Relaxed structures: Ibam SiS2(010) on F-43m ZnTe(110)

5 cells of SiS2(010) on 6 of ZnTe(110), with [10-2] along [001]; the film is strained by +3.7% and −1.7% in the plane and −1.3% along its normal. The learned potential PET-MAD placed the film on the substrate, for up to three pairs of terminations. DFT then relaxed up to 6 Å on each side of the interface, with the rest of the substrate held and the rest of the film rigid, and the same atoms of each slab alone.

The interface (80 S, 40 Si, 54 Te and 54 Zn atoms), relaxed in r2SCAN+rVV10:
228
Lattice="0 12.1707 0 -12.909 0 0 0 0 50.4" pbc="T T F"
Te -10.761 4.4 6.556
Te -6.458 4.4 6.556
Te -2.155 4.4 6.556
Te -10.761 10.485 6.556
Te -6.458 10.485 6.556
Te -2.155 10.485 6.556
Zn -8.611 5.62 7.284
Zn -4.308 5.62 7.284
Zn -0.005 5.62 7.284
Zn -8.611 11.705 7.284
Zn -4.308 11.705 7.284
Zn -0.005 11.705 7.284
Zn -10.759 3.059 8.817
Zn -6.456 3.059 8.817
Zn -2.153 3.059 8.817
Zn -10.759 9.144 8.817
Zn -6.456 9.144 8.817
Zn -2.153 9.144 8.817
Te -8.609 1.528 8.921
Te -4.306 1.528 8.921
Te -0.003 1.528 8.921
Te -8.609 7.613 8.921
Te -4.306 7.613 8.921
Te -0.003 7.613 8.921
Te -10.757 4.547 11.025
Te -6.454 4.547 11.025
Te -2.151 4.547 11.025
Te -10.757 10.633 11.025
Te -6.454 10.633 11.025
Te -2.151 10.633 11.025
Zn -8.605 6.075 11.068
Zn -4.302 6.075 11.068
Zn 0.001 6.075 11.068
Zn -8.605 12.16 11.068
Zn -4.302 12.16 11.068
Zn 0.001 12.16 11.068
Te -8.606 1.521 13.191
Te -4.303 1.521 13.191
Te 0 1.521 13.191
Zn -10.758 3.043 13.191
Zn -6.455 3.043 13.191
Zn -2.151 3.043 13.191
Te -8.606 7.607 13.191
Te -4.303 7.607 13.191
Te 0 7.607 13.191
Zn -10.758 9.128 13.191
Zn -6.455 9.128 13.191
Zn -2.151 9.128 13.191
Zn -8.606 0 15.342
Zn -4.303 0 15.342
Zn 0 0 15.342
Te -10.758 4.564 15.342
Te -6.455 4.564 15.342
Te -2.151 4.564 15.342
Zn -8.606 6.085 15.342
Zn -4.303 6.085 15.342
Zn 0 6.085 15.342
Te -10.758 10.649 15.342
Te -6.455 10.649 15.342
Te -2.151 10.649 15.342
Te -8.606 1.521 17.494
Te -4.303 1.521 17.494
Te 0 1.521 17.494
Zn -10.758 3.043 17.494
Zn -6.455 3.043 17.494
Zn -2.151 3.043 17.494
Te -8.606 7.607 17.494
Te -4.303 7.607 17.494
Te 0 7.607 17.494
Zn -10.758 9.128 17.494
Zn -6.455 9.128 17.494
Zn -2.151 9.128 17.494
Zn -4.298 0.002 19.631
Zn -8.615 6.073 19.624
Zn -4.317 6.063 19.619
Zn -0.007 6.07 19.618
Zn -12.904 12.158 19.623
Zn -8.595 12.165 19.626
Te -10.766 4.545 19.653
Te -6.468 4.538 19.677
Te -2.159 4.546 19.663
Te -10.748 10.637 19.666
Te -6.446 10.638 19.651
Te -2.152 10.637 19.653
Te -0.003 7.629 21.749
Te -8.597 1.534 21.774
Te -4.301 1.55 21.778
Te -0.003 1.531 21.767
Te -8.62 7.616 21.768
Te -4.323 7.598 21.764
Zn -6.472 9.145 21.843
Zn -2.182 9.134 21.841
Zn -10.749 3.06 21.854
Zn -6.447 3.088 21.921
Zn -2.137 3.081 21.887
Zn -10.77 9.164 21.884
Zn -8.556 5.647 23.433
Zn -12.84 5.655 23.394
Zn -8.67 11.713 23.41
Zn -4.369 11.712 23.389
Zn -0.074 11.721 23.416
Zn -4.255 5.662 23.473
Te -10.706 4.401 24.095
Te -2.078 4.449 24.125
Te -10.829 10.509 24.138
Te -6.516 10.479 24.087
Te -2.225 10.469 24.081
Te -6.41 4.435 24.183
S -4.112 6.862 27.145
S -0.801 8.235 27.25
S -11.289 1.049 27.275
S -6.761 1.866 27.347
S -3.475 3.292 27.302
S -8.7 5.798 27.305
S -9.175 9.318 27.349
S -1.66 11.781 27.413
S -12.124 4.552 27.537
S -5.777 10.591 27.656
Si -3.839 5.113 28.345
Si -2.477 7.525 28.361
Si -1.188 9.97 28.438
Si -12.86 0.27 28.491
Si -11.632 2.739 28.534
Si -5.151 2.694 28.469
Si -10.342 5.169 28.52
Si -8.937 7.547 28.499
Si -6.338 0.218 28.637
Si -7.559 9.927 28.601
S -5.573 4.54 29.451
S -2.173 5.76 29.511
S -12.383 10.634 29.523
S -9.892 3.379 29.591
S -10.635 6.95 29.649
S -2.845 9.245 29.564
S -0.328 1.977 29.71
S -7.25 8.117 29.68
S -8.058 11.695 29.692
S -4.731 1.047 29.759
S -10.656 0.793 32.078
S -7.28 2.138 32.077
S -2.91 3.227 32.078
S -12.444 4.573 32.077
S -8.074 5.661 32.078
S -4.698 7.007 32.077
S -0.329 8.095 32.078
S -9.862 9.441 32.077
S -5.492 10.53 32.078
S -2.116 11.875 32.077
Si -8.968 1.466 33.191
Si -2.512 1.465 33.207
Si -7.676 3.899 33.207
Si -1.222 3.9 33.191
Si -12.84 6.334 33.207
Si -6.386 6.335 33.191
Si -11.55 8.769 33.191
Si -5.094 8.768 33.207
Si -10.258 11.202 33.207
Si -3.804 11.203 33.191
S -4.201 0.794 34.319
S -0.823 2.139 34.318
S -9.365 3.229 34.319
S -5.987 4.573 34.318
S -1.619 5.663 34.319
S -11.151 7.008 34.318
S -6.783 8.097 34.319
S -3.405 9.442 34.318
S -11.947 10.531 34.319
S -8.569 11.876 34.318
S -11.153 0.921 36.761
S -6.783 2.01 36.762
S -3.407 3.356 36.761
S -11.947 4.444 36.762
S -8.571 5.79 36.761
S -4.201 6.878 36.762
S -0.825 8.224 36.761
S -9.365 9.312 36.762
S -5.989 10.658 36.761
S -1.619 11.747 36.762
Si -12.841 0.249 37.874
Si -6.385 0.248 37.891
Si -11.549 2.682 37.891
Si -5.095 2.683 37.874
Si -10.259 5.117 37.874
Si -3.803 5.117 37.891
Si -8.967 7.551 37.891
Si -2.513 7.552 37.874
Si -7.677 9.986 37.874
Si -1.222 9.985 37.891
S -4.696 0.922 39.001
S -0.329 2.011 39.003
S -9.86 3.356 39.001
S -5.492 4.446 39.003
S -2.114 5.79 39.001
S -10.656 6.88 39.003
S -7.278 8.225 39.001
S -2.91 9.314 39.003
S -12.441 10.659 39.001
S -8.074 11.748 39.003
S -10.642 0.789 41.517
S -7.293 2.135 41.517
S -2.896 3.223 41.517
S -12.456 4.569 41.517
S -8.06 5.657 41.517
S -4.711 7.003 41.517
S -0.315 8.091 41.517
S -9.874 9.437 41.517
S -5.478 10.526 41.517
S -2.129 11.871 41.517
Si -8.967 1.461 42.65
Si -2.513 1.461 42.653
Si -7.677 3.895 42.653
Si -1.222 3.896 42.65
Si -12.841 6.329 42.653
Si -6.385 6.33 42.65
Si -11.549 8.764 42.65
Si -5.095 8.763 42.653
Si -10.259 11.198 42.653
Si -3.804 11.198 42.65
S -4.178 0.783 43.798
S -0.847 2.138 43.798
S -9.341 3.218 43.798
S -6.011 4.572 43.798
S -1.596 5.652 43.798
S -11.174 7.007 43.798
S -6.76 8.086 43.798
S -3.429 9.441 43.798
S -11.923 10.52 43.798
S -8.592 11.875 43.798

The strained slab of Ibam SiS2(010) alone (80 S and 40 Si atoms), relaxed in r2SCAN+rVV10:
120
Lattice="0 12.1707 0 -12.909 0 0 0 0 30.24" pbc="T T F"
S -11.184 0.922 6.861
S -6.766 2.005 6.862
S -3.436 3.358 6.861
S -11.932 4.435 6.862
S -8.602 5.791 6.863
S -4.185 6.872 6.861
S -0.855 8.225 6.86
S -9.349 9.306 6.863
S -6.018 10.661 6.861
S -1.606 11.739 6.861
Si -12.85 0.246 8.006
Si -6.392 0.247 8.008
Si -11.556 2.679 8.01
Si -5.102 2.682 8.006
Si -10.267 5.113 8.007
Si -3.81 5.115 8.008
Si -8.974 7.548 8.009
Si -2.52 7.549 8.006
Si -7.684 9.983 8.007
Si -1.229 9.982 8.007
S -4.716 0.921 9.141
S -0.32 2.006 9.146
S -9.881 3.353 9.142
S -5.481 4.442 9.145
S -2.133 5.788 9.142
S -10.646 6.875 9.147
S -7.299 8.222 9.143
S -2.901 9.31 9.145
S -12.463 10.655 9.141
S -8.063 11.744 9.145
S -10.66 0.796 11.66
S -7.284 2.142 11.659
S -2.914 3.23 11.66
S -12.447 4.576 11.659
S -8.078 5.665 11.66
S -4.702 7.01 11.659
S -0.333 8.099 11.66
S -9.866 9.444 11.659
S -5.496 10.533 11.66
S -2.12 11.878 11.659
Si -8.972 1.469 12.773
Si -2.516 1.468 12.789
Si -7.68 3.903 12.789
Si -1.226 3.904 12.773
Si -12.844 6.337 12.789
Si -6.39 6.338 12.773
Si -11.554 8.772 12.773
Si -5.098 8.771 12.789
Si -10.262 11.205 12.789
Si -3.808 11.206 12.773
S -4.205 0.798 13.901
S -0.827 2.142 13.9
S -9.369 3.232 13.901
S -5.991 4.576 13.9
S -1.623 5.666 13.901
S -11.155 7.011 13.9
S -6.787 8.1 13.901
S -3.409 9.445 13.9
S -11.951 10.534 13.901
S -8.573 11.879 13.9
S -11.157 0.925 16.343
S -6.787 2.013 16.344
S -3.411 3.359 16.343
S -11.951 4.447 16.344
S -8.575 5.793 16.343
S -4.205 6.882 16.344
S -0.829 8.227 16.343
S -9.369 9.316 16.344
S -5.993 10.661 16.343
S -1.623 11.75 16.344
Si -12.845 0.252 17.456
Si -6.389 0.251 17.473
Si -11.553 2.686 17.473
Si -5.099 2.687 17.456
Si -10.263 5.121 17.456
Si -3.807 5.12 17.473
Si -8.971 7.554 17.473
Si -2.517 7.555 17.456
Si -7.681 9.989 17.456
Si -1.226 9.988 17.473
S -4.7 0.925 18.583
S -0.333 2.015 18.585
S -9.864 3.36 18.583
S -5.496 4.449 18.585
S -2.118 5.794 18.583
S -10.66 6.883 18.585
S -7.282 8.228 18.583
S -2.914 9.317 18.585
S -12.445 10.662 18.583
S -8.078 11.751 18.585
S -10.646 0.792 21.099
S -7.297 2.138 21.099
S -2.9 3.226 21.099
S -12.46 4.572 21.099
S -8.064 5.66 21.099
S -4.715 7.006 21.099
S -0.319 8.095 21.099
S -9.878 9.44 21.099
S -5.482 10.529 21.099
S -2.133 11.874 21.099
Si -8.971 1.465 22.232
Si -2.517 1.464 22.235
Si -7.681 3.898 22.235
Si -1.226 3.899 22.232
Si -12.845 6.333 22.235
Si -6.389 6.333 22.232
Si -11.553 8.767 22.232
Si -5.099 8.767 22.235
Si -10.263 11.201 22.235
Si -3.808 11.201 22.232
S -4.182 0.787 23.38
S -0.851 2.142 23.38
S -9.345 3.221 23.38
S -6.015 4.576 23.38
S -1.6 5.655 23.38
S -11.178 7.01 23.38
S -6.764 8.089 23.38
S -3.433 9.444 23.38
S -11.927 10.523 23.38
S -8.596 11.878 23.38
